Relaxed structures: Im-3m W(111) on Pnma Ni2Ge(101)

4 cells of W(111) on 2 of Ni2Ge(101), with [1-21] along [010]; the film is strained by −1.8% and −2.1% in the plane and +1.9% along its normal. The learned potential PET-MAD placed the film on the substrate, for up to three pairs of terminations. DFT then relaxed up to 6 Å on each side of the interface, with the rest of the substrate held and the rest of the film rigid, and the same atoms of each slab alone.

The interface (Ge24Ni48W52), relaxed in r2SCAN+rVV10:
124
Lattice="7.5734 0 0 0 8.7691 0 0 0 38.4" pbc="T T F"
Ni 0.95 1.813 7.604
Ni 4.736 1.813 7.604
Ge 2.842 5.886 7.554
Ge 6.629 5.886 7.554
Ni 2.844 0.198 7.923
Ni 6.63 0.198 7.923
Ni 0.948 7.082 7.982
Ni 4.735 7.082 7.982
Ge 2.843 2.943 8.12
Ge 6.63 2.943 8.12
Ni 0.949 4.497 8.156
Ni 4.736 4.497 8.156
Ge 0.948 0.239 9.311
Ge 4.735 0.239 9.311
Ni 2.842 7.241 9.729
Ni 6.629 7.241 9.729
Ni 2.842 4.509 9.943
Ni 6.629 4.509 9.943
Ni 0.948 2.635 9.968
Ni 4.735 2.635 9.968
Ge 0.949 5.871 10.177
Ge 4.736 5.871 10.177
Ni 2.842 0.86 10.57
Ni 6.628 0.86 10.57
Ni 0.947 7.891 11.431
Ni 4.734 7.891 11.431
Ge 2.84 2.902 11.645
Ge 6.627 2.902 11.645
Ni 0.947 4.252 11.908
Ni 4.734 4.252 11.908
Ni 2.839 6.161 11.982
Ni 6.626 6.161 11.982
Ni 0.947 1.564 12.355
Ni 4.733 1.564 12.355
Ge 2.84 8.575 12.629
Ge 6.627 8.575 12.629
Ge 0.947 6.023 13.433
Ge 4.733 6.023 13.433
Ni 2.826 4.262 13.671
Ni 6.656 4.274 13.705
Ni 0.942 8.345 14.049
Ni 4.726 8.374 14.009
Ni 6.631 1.633 14.131
Ni 2.821 1.653 14.106
Ge 4.742 3.03 14.327
Ge 0.942 3.018 14.404
Ni 2.826 6.558 14.772
Ni 6.654 6.626 14.755
Ni 4.904 5.024 15.555
Ni 0.99 4.989 15.71
Ge 2.822 8.713 15.678
Ge 6.532 8.728 15.795
Ni 4.677 1.391 15.943
Ni 0.867 1.269 15.976
Ni 2.966 3.376 16.077
Ni 6.589 3.339 16.189
Ni 4.715 7.393 16.258
Ni 0.825 7.388 16.433
Ge 3.223 5.543 17.034
Ge 6.721 5.708 17.117
Ge 1 3.062 17.471
Ni 2.781 1.415 17.617
Ni 6.34 1.318 17.753
Ge 4.688 2.984 17.831
Ni 2.745 7.656 17.82
Ge 0.789 0.161 18.308
Ni 1.351 5.164 18.295
Ni 5.006 6.603 18.503
Ge 4.133 0.194 19.14
Ni 3.813 4.548 19.349
Ni 7.559 6.818 19.351
Ni 0.058 2.413 19.473
W 6.403 4.599 19.86
W 2.606 2.351 19.995
W 6.456 0.178 20.12
W 2.637 6.741 20.097
W 5.143 2.407 20.819
W 1.384 0.165 20.939
W 1.348 4.558 20.856
W 5.167 6.733 20.941
W 3.895 0.185 21.862
W 0.097 2.377 21.911
W 3.882 4.55 21.875
W 0.105 6.727 21.89
W 2.627 2.377 22.74
W 6.417 4.552 22.707
W 6.42 0.181 22.771
W 2.631 6.738 22.766
W 1.372 0.175 23.715
W 5.146 2.374 23.7
W 1.356 4.557 23.706
W 5.153 6.749 23.719
W 3.891 0.179 24.619
W 0.1 2.371 24.631
W 3.891 4.556 24.618
W 0.101 6.75 24.625
W 6.412 0.176 25.56
W 2.626 2.368 25.56
W 6.412 4.56 25.56
W 2.626 6.753 25.56
W 1.364 0.176 26.492
W 5.15 2.368 26.492
W 1.364 4.56 26.492
W 5.15 6.753 26.492
W 3.889 0.175 27.422
W 0.102 2.368 27.422
W 3.889 4.56 27.422
W 0.102 6.752 27.422
W 6.414 0.175 28.355
W 2.627 2.367 28.355
W 6.414 4.56 28.355
W 2.627 6.752 28.355
W 1.366 0.174 29.318
W 5.152 2.366 29.318
W 1.366 4.558 29.318
W 5.152 6.75 29.318
W 3.891 0.175 30.146
W 0.105 2.367 30.146
W 3.891 4.559 30.146
W 0.105 6.752 30.146
W 6.415 0.176 30.898
W 2.628 2.368 30.898
W 6.415 4.56 30.898
W 2.628 6.753 30.898

The strained slab of Im-3m W(111) alone (W52), relaxed in r2SCAN+rVV10:
52
Lattice="7.5734 0 0 0 8.7691 0 0 0 24" pbc="T T F"
W 6.345 0.259 6.679
W 2.558 2.451 6.679
W 6.345 4.644 6.679
W 2.558 6.836 6.679
W 1.293 0.259 7.425
W 5.08 2.451 7.425
W 1.293 4.643 7.425
W 5.08 6.836 7.425
W 3.81 0.259 8.19
W 0.023 2.451 8.19
W 3.81 4.643 8.19
W 0.023 6.836 8.19
W 6.342 0.259 9.21
W 2.555 2.451 9.21
W 6.342 4.644 9.21
W 2.555 6.836 9.21
W 1.293 0.259 10.115
W 5.08 2.451 10.115
W 1.293 4.644 10.115
W 5.08 6.836 10.115
W 3.816 0.259 11.063
W 0.029 2.451 11.063
W 3.816 4.644 11.063
W 0.029 6.836 11.063
W 6.341 0.259 11.998
W 2.554 2.451 11.998
W 6.341 4.644 11.998
W 2.554 6.836 11.998
W 1.292 0.259 12.929
W 5.079 2.451 12.929
W 1.292 4.643 12.929
W 5.079 6.836 12.929
W 3.817 0.259 13.859
W 0.031 2.451 13.859
W 3.817 4.643 13.859
W 0.031 6.835 13.859
W 6.342 0.258 14.793
W 2.556 2.45 14.793
W 6.342 4.643 14.793
W 2.556 6.835 14.793
W 1.294 0.257 15.755
W 5.081 2.449 15.755
W 1.294 4.641 15.755
W 5.081 6.833 15.755
W 3.82 0.258 16.583
W 0.033 2.45 16.583
W 3.82 4.642 16.583
W 0.033 6.835 16.583
W 6.343 0.259 17.335
W 2.556 2.451 17.335
W 6.343 4.644 17.335
W 2.556 6.836 17.335

The interface (Ge24Ni48W52), relaxed in r2SCAN+rVV10:
124
Lattice="7.5734 0 0 0 8.7691 0 0 0 38.4" pbc="T T F"
Ge 0.951 3.148 7.392
Ge 4.737 3.148 7.392
Ni 2.843 1.459 7.798
Ni 6.63 1.459 7.798
Ge 0.952 0.029 7.934
Ge 4.738 0.029 7.934
Ni 0.95 5.469 8.131
Ni 4.736 5.469 8.131
Ni 2.845 7.533 8.076
Ni 6.632 7.533 8.076
Ni 2.843 3.754 8.611
Ni 6.63 3.754 8.611
Ni 0.947 1.962 9.489
Ni 4.734 1.962 9.489
Ge 2.842 5.837 9.62
Ge 6.628 5.837 9.62
Ni 0.949 7.261 9.863
Ni 4.736 7.261 9.863
Ni 2.839 0.321 10.03
Ni 6.626 0.321 10.03
Ni 0.949 4.425 10.422
Ni 4.736 4.425 10.422
Ge 2.841 2.69 10.683
Ge 6.627 2.69 10.683
Ge 0.946 0.185 11.454
Ge 4.733 0.185 11.454
Ni 2.84 7.178 11.711
Ni 6.627 7.178 11.711
Ni 0.947 2.552 12.15
Ni 4.733 2.552 12.15
Ni 2.841 4.521 12.174
Ni 6.628 4.521 12.174
Ge 0.948 5.883 12.37
Ge 4.735 5.883 12.37
Ni 2.84 0.84 12.657
Ni 6.627 0.84 12.657
Ni 0.947 7.904 13.582
Ni 4.733 7.904 13.582
Ge 2.813 2.887 13.927
Ge 6.615 2.87 13.933
Ni 4.701 4.249 14.074
Ni 0.907 4.271 14.064
Ni 2.815 6.173 14.074
Ni 6.637 6.237 14.13
Ni 4.702 1.546 14.46
Ni 0.96 1.616 14.56
Ge 2.822 8.618 14.78
Ge 6.655 8.582 14.792
Ge 4.754 6.007 15.597
Ge 0.885 5.984 15.665
Ni 2.713 4.231 15.9
Ni 6.506 4.293 15.856
Ni 6.528 1.693 16.225
Ni 4.783 8.421 16.18
Ni 0.909 8.653 16.305
Ni 2.993 1.546 16.387
Ni 2.82 6.906 16.426
Ge 4.68 3.127 16.849
Ni 6.611 6.819 16.869
Ge 0.963 2.354 17.138
Ni 0.705 4.599 17.531
Ni 4.062 5.238 17.779
Ni 4.93 1.195 18.067
Ge 6.933 0.131 18.172
Ni 1.159 7.151 18.17
Ge 3.147 8.379 18.152
Ni 2.748 3.176 18.493
Ge 6.276 5.196 18.533
Ni 1.39 0.95 19.344
Ni 5.154 7.496 19.304
Ge 1.669 5.285 19.446
Ni 5.165 3.181 19.498
W 0.166 3.157 20.012
W 3.904 1.021 20.242
W 4.035 5.316 20.267
W 0.107 7.46 20.31
W 6.45 0.963 20.925
W 2.673 7.535 20.944
W 2.636 3.137 21.047
W 6.461 5.294 21.124
W 1.375 0.939 21.971
W 5.182 3.113 22.042
W 1.403 5.319 22.05
W 5.168 7.537 21.983
W 3.913 0.94 22.889
W 0.128 3.111 22.863
W 3.922 5.33 22.921
W 0.126 7.527 22.913
W 6.438 0.938 23.821
W 2.656 7.524 23.834
W 2.645 3.123 23.857
W 6.447 5.322 23.867
W 1.385 0.939 24.755
W 5.178 3.129 24.77
W 1.392 5.322 24.767
W 5.173 7.519 24.762
W 3.913 0.939 25.699
W 0.126 3.131 25.699
W 3.913 5.323 25.699
W 0.126 7.515 25.699
W 6.437 0.938 26.63
W 2.651 3.131 26.63
W 6.437 5.323 26.63
W 2.651 7.515 26.63
W 1.389 0.938 27.56
W 5.176 3.13 27.56
W 1.389 5.323 27.56
W 5.176 7.515 27.56
W 3.914 0.938 28.494
W 0.127 3.13 28.494
W 3.914 5.322 28.494
W 0.127 7.514 28.494
W 6.439 0.936 29.456
W 2.652 3.128 29.456
W 6.439 5.321 29.456
W 2.652 7.513 29.456
W 1.391 0.937 30.284
W 5.178 3.13 30.284
W 1.391 5.322 30.284
W 5.178 7.514 30.284
W 3.915 0.939 31.036
W 0.128 3.131 31.036
W 3.915 5.323 31.036
W 0.128 7.515 31.036
